Relaxed structures from a DFT study of these cases:
- the sublimation Ga2(OtBu)6(s) → Ga2(OtBu)6(g); molecular crystal, 1 formula unit per primitive cell, hypothetical packing copied from the In analogue, an ordered model of a disordered crystal
- the sublimation 1/2 Ga2(OtBu)6(s) → GaC12H27O3(g); molecular crystal, 1 formula unit per primitive cell, hypothetical packing copied from the In analogue, an ordered model of a disordered crystal
- gaseous Ga2(OtBu)6 in the saturated vapor over solid Ga2(OtBu)6; molecular crystal, 1 formula unit per primitive cell, hypothetical packing copied from the In analogue, an ordered model of a disordered crystal
- gaseous GaC12H27O3 in the saturated vapor over solid Ga2(OtBu)6; molecular crystal, 1 formula unit per primitive cell, hypothetical packing copied from the In analogue, an ordered model of a disordered crystal
- gaseous GaC12H27O3, the monomer of Ga2(OtBu)6; 1 formula unit per primitive cell, hypothetical packing copied from the In analogue, an ordered model of a disordered crystal

They can include metastable forms, forms that only their symmetry keeps from distorting, and reference structures, such as a clean host or a free molecule. Many lattices were held, and may come from another functional.

The crystal (GaC12H27O3), relaxed in rev-vdW-DF2 with the lattice free:
{"group": "P-1", "cell": {"a": 9.599, "b": 9.693, "c": 9.975, "alpha": 70.78, "beta": 69.35, "gamma": 60.64}, "sites": [["C", "2i", 0.0755, 0.0168, 0.2585], ["C", "2i", 0.0804, 0.352, 0.8785], ["C", "2i", 0.1146, 0.5409, 0.64], ["C", "2i", 0.1405, 0.2669, 0.6463], ["C", "2i", 0.1713, 0.3642, 0.7174], ["C", "2i", 0.2608, 0.938, 0.247], ["C", "2i", 0.3101, 0.0511, 0.2776], ["C", "2i", 0.3439, 0.5969, 0.8507], ["C", "2i", 0.3555, 0.8964, 0.0951], ["C", "2i", 0.3631, 0.4422, 0.2547], ["C", "2i", 0.407, 0.816, 0.6597], ["C", "2i", 0.4665, 0.6343, 0.7144], ["Ga", "2i", 0.4921, 0.6519, 0.3917], ["H", "2i", 0.0075, 0.0429, 0.3688], ["H", "2i", 0.0089, 0.315, 0.6498], ["H", "2i", 0.0174, 0.4048, 0.3573], ["H", "2i", 0.0394, 0.9358, 0.2369], ["H", "2i", 0.0402, 0.1309, 0.1787], ["H", "2i", 0.0538, 0.5891, 0.1101], ["H", "2i", 0.1119, 0.41, 0.9344], ["H", "2i", 0.1159, 0.2244, 0.9324], ["H", "2i", 0.1331, 0.6114, 0.6935], ["H", "2i", 0.1813, 0.5547, 0.5249], ["H", "2i", 0.1821, 0.1407, 0.7045], ["H", "2i", 0.2088, 0.2681, 0.5315], ["H", "2i", 0.2199, 0.6551, 0.8309], ["H", "2i", 0.2419, 0.08, 0.387], ["H", "2i", 0.2746, 0.4134, 0.3514], ["H", "2i", 0.2815, 0.165, 0.1965], ["H", "2i", 0.2871, 0.868, 0.6328], ["H", "2i", 0.3166, 0.818, 0.0726], ["H", "2i", 0.3175, 0.5744, 0.2241], ["H", "2i", 0.3329, 0.0059, 0.009], ["H", "2i", 0.3389, 0.6424, 0.9408], ["H", "2i", 0.3686, 0.3956, 0.1651], ["H", "2i", 0.3802, 0.4658, 0.8857], ["H", "2i", 0.394, 0.8736, 0.7447], ["H", "2i", 0.4429, 0.9937, 0.2721], ["H", "2i", 0.4888, 0.8338, 0.0888], ["H", "2i", 0.4954, 0.8445, 0.5619], ["O", "2i", 0.291, 0.7922, 0.3574], ["O", "2i", 0.3444, 0.2873, 0.7161], ["O", "2i", 0.4749, 0.5656, 0.599]]}

A free molecule (24 C, 2 Ga, 54 H and 6 O atoms), relaxed in rev-vdW-DF2:
86
pbc="F F F"
H -0.196 -2.379 4.994
H -1.71 -2.81 4.145
H -1.134 -1.124 4.139
H 1.782 -1.778 1.811
H 1.867 -1.733 3.588
H 0.939 -0.5 2.705
H 0.922 -4.163 1.846
H -0.52 -4.577 2.812
H 1.024 -4.194 3.629
H -1.865 -3.947 0.005
H -1.832 -3.915 -1.79
H -3.212 -4.65 -0.931
H -4.847 -3.117 0.361
H -4.567 -1.354 0.36
H -3.464 -2.44 1.265
H -4.492 -1.293 -2.164
H -4.801 -3.054 -2.234
H -3.371 -2.358 -3.053
H 0.196 2.379 -4.994
H 1.71 2.81 -4.145
H 1.134 1.124 -4.139
H -1.782 1.778 -1.811
H -1.867 1.733 -3.588
H -0.939 0.5 -2.705
H -0.922 4.163 -1.846
H 0.52 4.577 -2.812
H -1.024 4.194 -3.629
H 1.865 3.947 -0.005
H 1.832 3.915 1.79
H 3.212 4.65 0.931
H 4.847 3.117 -0.361
H 4.567 1.354 -0.36
H 3.464 2.44 -1.265
H 4.492 1.293 2.164
H 4.801 3.054 2.234
H 3.371 2.358 3.053
H 2.212 -2.936 0.055
H 2.144 -3.715 -1.548
H 0.642 -3.448 -0.63
H 3.382 -0.894 -0.825
H 2.737 -0.024 -2.25
H 3.45 -1.645 -2.448
H -0.334 -2.119 -2.651
H 1.186 -2.517 -3.513
H 0.651 -0.824 -3.379
H -2.212 2.936 -0.055
H -2.144 3.715 1.548
H -0.642 3.448 0.63
H -3.382 0.894 0.825
H -2.737 0.024 2.25
H -3.45 1.645 2.448
H 0.334 2.119 2.651
H -1.186 2.517 3.513
H -0.651 0.824 3.379
O -0.948 -2.256 1.717
O -2.211 -1.397 -0.929
O 0.948 2.256 -1.717
O 2.211 1.397 0.929
O 0.743 -0.777 -0.624
O -0.743 0.777 0.624
C -0.812 -2.176 4.104
C 1.205 -1.566 2.722
C 0.376 -3.939 2.775
C -2.479 -3.827 -0.903
C -4.069 -2.336 0.351
C -4.016 -2.285 -2.164
C 0.812 2.176 -4.104
C -1.205 1.566 -2.722
C -0.376 3.939 -2.775
C 2.479 3.827 0.903
C 4.069 2.336 -0.351
C 4.016 2.285 2.164
C 1.626 -3.018 -0.872
C 2.845 -1.014 -1.778
C 0.695 -1.786 -2.851
C -1.626 3.018 0.872
C -2.845 1.014 1.778
C -0.695 1.786 2.851
C -0.032 -2.462 2.815
C -3.182 -2.465 -0.892
C 0.032 2.462 -2.815
C 3.182 2.465 0.892
C 1.48 -1.655 -1.546
C -1.48 1.655 1.546
Ga -0.922 -1.131 0.309
Ga 0.922 1.131 -0.309

A free molecule (24 C, 2 Ga, 54 H and 6 O atoms), relaxed in rev-vdW-DF2:
86
pbc="F F F"
H -0.521 -2.239 3.922
H -1.36 -1.32 2.646
H 0.414 -1.334 2.705
H 1.697 -3.483 2.092
H 0.783 -4.939 1.616
H 0.775 -4.391 3.317
H -1.729 -4.895 1.506
H -2.629 -3.431 1.986
H -1.782 -4.398 3.224
H 1.856 -3.971 -0.627
H 3.231 -3.172 -1.457
H 2.592 -4.724 -2.065
H 0.258 -4.763 -3.184
H -0.665 -3.241 -3.32
H -0.429 -4.011 -1.718
H 1.272 -2.094 -4.47
H 2.235 -3.6 -4.388
H 2.885 -2.079 -3.707
H -1.697 3.483 -2.092
H -0.783 4.939 -1.616
H -0.775 4.391 -3.317
H 2.629 3.431 -1.986
H 1.782 4.398 -3.224
H 1.729 4.895 -1.506
H 1.36 1.32 -2.646
H -0.414 1.334 -2.705
H 0.521 2.239 -3.922
H -1.856 3.971 0.627
H -3.231 3.172 1.457
H -2.592 4.724 2.065
H -0.258 4.763 3.184
H 0.665 3.241 3.32
H 0.429 4.011 1.718
H -1.272 2.094 4.47
H -2.235 3.6 4.388
H -2.885 2.079 3.707
H 2.188 1.155 2.693
H 2.343 2.304 1.326
H 3.794 1.515 1.992
H 2.859 1.491 -0.951
H 3.012 -0.257 -1.301
H 4.323 0.61 -0.435
H 2.645 -1.308 2.325
H 4.201 -0.994 1.513
H 2.945 -1.927 0.67
H -2.645 1.308 -2.325
H -4.201 0.994 -1.513
H -2.945 1.927 -0.67
H -3.794 -1.515 -1.992
H -2.188 -1.155 -2.693
H -2.343 -2.304 -1.326
H -3.012 0.257 1.301
H -4.323 -0.61 0.435
H -2.859 -1.491 0.951
O -0.454 -2.858 0.564
O 1.036 -1.705 -1.913
O 0.454 2.858 -0.564
O -1.036 1.705 1.913
O 1.119 0.029 0.566
O -1.119 -0.029 -0.566
C -0.484 -1.95 2.859
C 0.774 -4.053 2.268
C -1.729 -4.03 2.187
C 2.312 -3.761 -1.607
C 0.044 -3.801 -2.691
C 1.971 -2.676 -3.85
C -0.774 4.053 -2.268
C 1.729 4.03 -2.187
C 0.484 1.95 -2.859
C -2.312 3.761 1.607
C -0.044 3.801 2.691
C -1.971 2.676 3.85
C 2.728 1.367 1.758
C 3.231 0.532 -0.566
C 3.115 -1.083 1.357
C -3.115 1.083 -1.357
C -2.728 -1.367 -1.758
C -3.231 -0.532 0.566
C -0.462 -3.196 1.969
C 1.33 -2.992 -2.496
C 0.462 3.196 -1.969
C -1.33 2.992 2.496
C 2.566 0.214 0.771
C -2.566 -0.214 -0.771
Ga 0.216 -1.434 -0.324
Ga -0.216 1.434 0.324

A free molecule (12 C, 1 Ga, 27 H and 3 O atoms), relaxed in rev-vdW-DF2:
43
pbc="F F F"
H 2.871 0.968 -3.107
H 1.64 2.06 -2.413
H 1.278 0.318 -2.64
H 3.459 -0.872 0.179
H 3.978 -0.818 -1.528
H 2.343 -1.399 -1.122
H 4.003 1.581 0.467
H 3.251 2.794 -0.605
H 4.523 1.709 -1.239
H 1.015 1.04 2.568
H -0.017 -0.029 3.571
H 0.166 1.696 3.991
H -0.941 3.482 2.412
H -1.835 2.903 0.98
H -0.05 2.757 1.05
H -3.286 1.424 2.431
H -2.421 1.95 3.905
H -2.535 0.211 3.503
H -1.761 -2.217 0.831
H -2.483 -3.558 -0.095
H -0.714 -3.497 0.137
H -2.826 -0.499 -0.686
H -2.532 -0.564 -2.454
H -3.591 -1.771 -1.674
H -0.34 -3.612 -2.362
H -2.102 -3.659 -2.666
H -1.092 -2.399 -3.434
O 1.518 0.953 0.014
O -1.262 0.308 1.234
O -0.255 -1.261 -1.248
Ga 0 0 0
C 2.061 1.043 -2.364
C 3.123 -0.67 -0.85
C 3.659 1.773 -0.56
C 0.084 0.984 3.154
C -0.978 2.698 1.64
C -2.422 1.221 3.08
C -1.613 -2.885 -0.033
C -2.676 -1.171 -1.547
C -1.237 -2.994 -2.52
C 2.585 0.758 -0.955
C -1.125 1.314 2.275
C -1.46 -2.072 -1.32
